Relaxed structures: Fm-3m Pd(110) on C2/m In2Si2O7(110)

5 cells of Pd(110) on 2 of In2Si2O7(110), with [1-1-2] along [001]; the film is strained by −1.4% and −4.2% in the plane and +3.9% along its normal. The learned potential PET-MAD placed the film on the substrate, for up to three pairs of terminations. DFT then relaxed up to 6 Å on each side of the interface, with the rest of the substrate held and the rest of the film rigid, and the same atoms of each slab alone.

The interface (In16O56Pd45Si16), relaxed in r2SCAN+rVV10:
133
Lattice="4.7041 0 0 -1.4686 10.7839 0 0 0 46.08" pbc="T T F"
O 4.285 2.636 6.764
O 3.551 8.028 6.764
O 2.646 0.377 6.986
O 1.911 5.769 6.986
In 0.971 4 7.45
In 0.237 9.392 7.45
Si 3.389 1.642 7.703
Si 2.655 7.034 7.703
O 2.288 2.641 8.457
O 1.553 8.033 8.457
O 4.352 1.056 8.885
O 3.618 6.448 8.885
O 0.311 4.264 9.41
O -0.423 9.656 9.41
Si 0.17 0.081 10.066
Si -0.565 5.473 10.066
In 1.766 2.989 10.522
In 1.031 8.381 10.522
O 2.871 4.825 10.851
O 2.137 10.217 10.851
O 1.067 1.05 11.025
O 0.332 6.442 11.025
O 3.186 2.233 12.075
O 0.598 3.912 12.082
O 2.452 7.625 12.075
O -0.136 9.304 12.082
In 2.501 0.275 12.51
In 1.767 5.667 12.51
Si 4.108 3.252 12.96
Si 3.374 8.644 12.96
O 3.186 4.385 13.693
O 2.452 9.777 13.693
O 0.149 2.394 14.102
O -0.585 7.785 14.102
O 1.817 0.402 14.512
O 1.082 5.794 14.512
Si 0.894 1.535 15.244
Si 0.16 6.927 15.244
In 2.501 4.512 15.695
In 1.767 9.904 15.695
O 4.404 0.875 16.123
O 1.817 2.554 16.13
O 3.67 6.267 16.123
O 1.082 7.946 16.13
O 2.067 0.02 17.261
O 3.92 3.732 17.255
O 1.333 5.412 17.261
O 3.186 9.124 17.255
In 3.236 1.774 17.689
In 2.501 7.166 17.689
Si 0.138 4.751 18.14
Si -0.596 10.143 18.14
O -0.05 0.493 18.872
O -0.784 5.884 18.872
O 0.883 3.893 19.282
O 0.149 9.285 19.282
O 2.551 1.901 19.691
O 1.817 7.293 19.691
Si 1.629 3.034 20.424
Si 0.894 8.426 20.424
In 3.97 0.619 20.874
In 3.236 6.011 20.874
O 0.434 2.374 21.302
O 2.551 4.053 21.309
O -0.3 7.766 21.302
O 1.817 9.445 21.309
O -0.782 10.67 22.345
O -0.059 5.26 22.439
O 2.852 1.462 22.542
O 2.086 6.911 22.473
In 3.278 8.694 22.817
In 4.002 3.274 22.868
Si 1.565 0.854 23.329
Si 0.856 6.282 23.341
O -0.03 7.457 24.044
O 0.72 2.029 24.081
O 1.555 5.354 24.477
O 0.559 10.596 24.484
O 2.674 9.056 24.777
O 3.392 3.446 24.864
Si 2.537 4.659 25.543
Si 1.57 9.967 25.552
In -0.893 7.75 26.044
In 0.107 2.28 26.153
O 3.609 5.704 26.158
O 3.728 0.347 26.442
O 0.748 8.947 26.526
O 1.585 3.994 26.69
Pd 0.247 5.472 27.931
Pd 1.821 7.701 27.929
Pd 1.743 1.195 28.015
Pd -1.342 9.921 28.001
Pd 3.224 3.335 28.085
Pd -0.573 7.659 29.329
Pd 2.471 5.554 29.398
Pd 4.066 1.208 29.49
Pd 0.882 3.345 29.494
Pd 1.016 9.826 29.463
Pd 0.117 5.533 30.83
Pd 1.748 7.664 30.846
Pd 3.365 9.798 30.849
Pd 1.706 1.194 30.89
Pd 3.242 3.378 30.893
Pd 4.052 1.192 32.305
Pd 0.909 3.369 32.3
Pd 2.495 5.525 32.293
Pd -0.6 7.668 32.287
Pd 1.003 9.817 32.297
Pd 1.69 1.202 33.73
Pd 3.278 3.359 33.73
Pd 0.162 5.516 33.73
Pd 1.75 7.673 33.73
Pd 3.338 9.829 33.73
Pd 4.043 1.202 35.135
Pd 0.926 3.359 35.135
Pd 2.514 5.516 35.135
Pd -0.602 7.673 35.135
Pd 0.986 9.829 35.135
Pd 1.693 1.205 36.566
Pd 3.281 3.362 36.566
Pd 0.165 5.519 36.566
Pd 1.753 7.675 36.566
Pd 3.341 9.832 36.566
Pd 4.046 1.203 38.017
Pd 0.929 3.36 38.017
Pd 2.517 5.517 38.017
Pd -0.599 7.674 38.017
Pd 0.989 9.83 38.017
Pd 1.694 1.201 39.374
Pd 3.282 3.358 39.374
Pd 0.166 5.515 39.374
Pd 1.754 7.671 39.374
Pd 3.342 9.828 39.374

The strained slab of Fm-3m Pd(110) alone (Pd45), relaxed in r2SCAN+rVV10:
45
Lattice="4.7041 0 0 -1.4686 10.7839 0 0 0 25.6" pbc="T T F"
Pd 1.738 1.193 7.148
Pd 3.326 3.35 7.148
Pd 0.21 5.507 7.148
Pd 1.797 7.664 7.148
Pd -1.319 9.82 7.148
Pd 4.089 1.193 8.498
Pd 0.973 3.35 8.498
Pd 2.561 5.507 8.498
Pd -0.555 7.663 8.498
Pd 1.033 9.82 8.498
Pd 1.736 1.193 9.948
Pd 3.324 3.35 9.948
Pd 0.208 5.507 9.948
Pd 1.796 7.663 9.948
Pd -1.321 9.82 9.948
Pd 4.088 1.193 11.375
Pd 0.972 3.349 11.375
Pd 2.559 5.506 11.375
Pd -0.557 7.663 11.375
Pd 1.031 9.82 11.375
Pd 1.736 1.193 12.803
Pd 3.324 3.349 12.803
Pd 0.207 5.506 12.803
Pd 1.795 7.663 12.803
Pd -1.321 9.82 12.803
Pd 4.088 1.193 14.209
Pd 0.972 3.349 14.209
Pd 2.56 5.506 14.209
Pd -0.557 7.663 14.209
Pd 1.031 9.82 14.209
Pd 1.738 1.195 15.64
Pd 3.326 3.352 15.64
Pd 0.21 5.509 15.64
Pd 1.798 7.666 15.64
Pd -1.318 9.822 15.64
Pd 4.091 1.194 17.09
Pd 0.975 3.35 17.09
Pd 2.563 5.507 17.09
Pd -0.553 7.664 17.09
Pd 1.035 9.821 17.09
Pd 1.739 1.192 18.448
Pd 3.327 3.348 18.448
Pd 0.211 5.505 18.448
Pd 1.799 7.662 18.448
Pd -1.317 9.819 18.448
